Relaxed crystal structures

SrSn3Se4 (Pm), relaxed in HSEsol:
{"group": "Pm", "cell": {"a": 4.404, "b": 4.191, "c": 11.728, "beta": 92.52}, "sites": [["Sr", "1a", 0, 0, 0], ["Sn", "1a", 0.2223, 0, 0.508], ["Sn", "1b", 0.5166, 0.5, 0.7312], ["Sn", "1b", 0.725, 0.5, 0.2429], ["Se", "1a", 0.3191, 0, 0.2527], ["Se", "1a", 0.9259, 0, 0.7366], ["Se", "1b", 0.4927, 0.5, 0.9611], ["Se", "1b", 0.8196, 0.5, 0.468]]}

CaGe3Se4 (R3m), relaxed in HSEsol:
{"group": "R3m", "cell": {"a": 7.938, "c": 10.379}, "sites": [["Ca", "3a", 0, 0, 0.01], ["Ge", "9b", 0.5022, 0.4978, 0.0418], ["Se", "3a", 0, 0, 0.5028], ["Se", "9b", 0.4948, 0.5052, 0.5026]]}

Hg3BeSe4 (I-42m), relaxed in HSEsol:
{"group": "I-42m", "cell": {"a": 5.848, "c": 11.606}, "sites": [["Hg", "2a", 0, 0, 0], ["Hg", "4d", 0, 0.5, 0.25], ["Be", "2b", 0, 0, 0.5], ["Se", "8i", 0.2201, 0.2201, 0.3882]]}

Ag3Se4Cl (R3m), relaxed in HSEsol:
{"group": "R3m", "cell": {"a": 7.815, "c": 11.95}, "sites": [["Ag", "9b", 0.1404, 0.8596, 0], ["Se", "3a", 0, 0, 0.6864], ["Se", "9b", 0.1534, 0.8466, 0.7781], ["Cl", "3a", 0, 0, 0.2943]]}

Ag3Se4Cl (C2), relaxed in HSEsol:
{"group": "C2", "cell": {"a": 12.005, "b": 8.292, "c": 4.097, "beta": 102.95}, "sites": [["Ag", "2a", 0, 0, 0], ["Ag", "4c", 0.3063, 0.8791, 0.5468], ["Se", "4c", 0.171, 0.8103, -0.0205], ["Se", "4c", 0.098, 0.551, 0.9251], ["Cl", "2b", 0, 0.1958, 0.5]]}

SrSn3Se4 (R3m), relaxed in HSEsol:
{"group": "R3m", "cell": {"a": 8.531, "c": 10.733}, "sites": [["Sr", "3a", 0, 0, 0.005], ["Sn", "9b", 0.5124, 0.4876, 0.0081], ["Se", "3a", 0, 0, 0.516], ["Se", "9b", 0.4914, 0.5086, 0.4897]]}
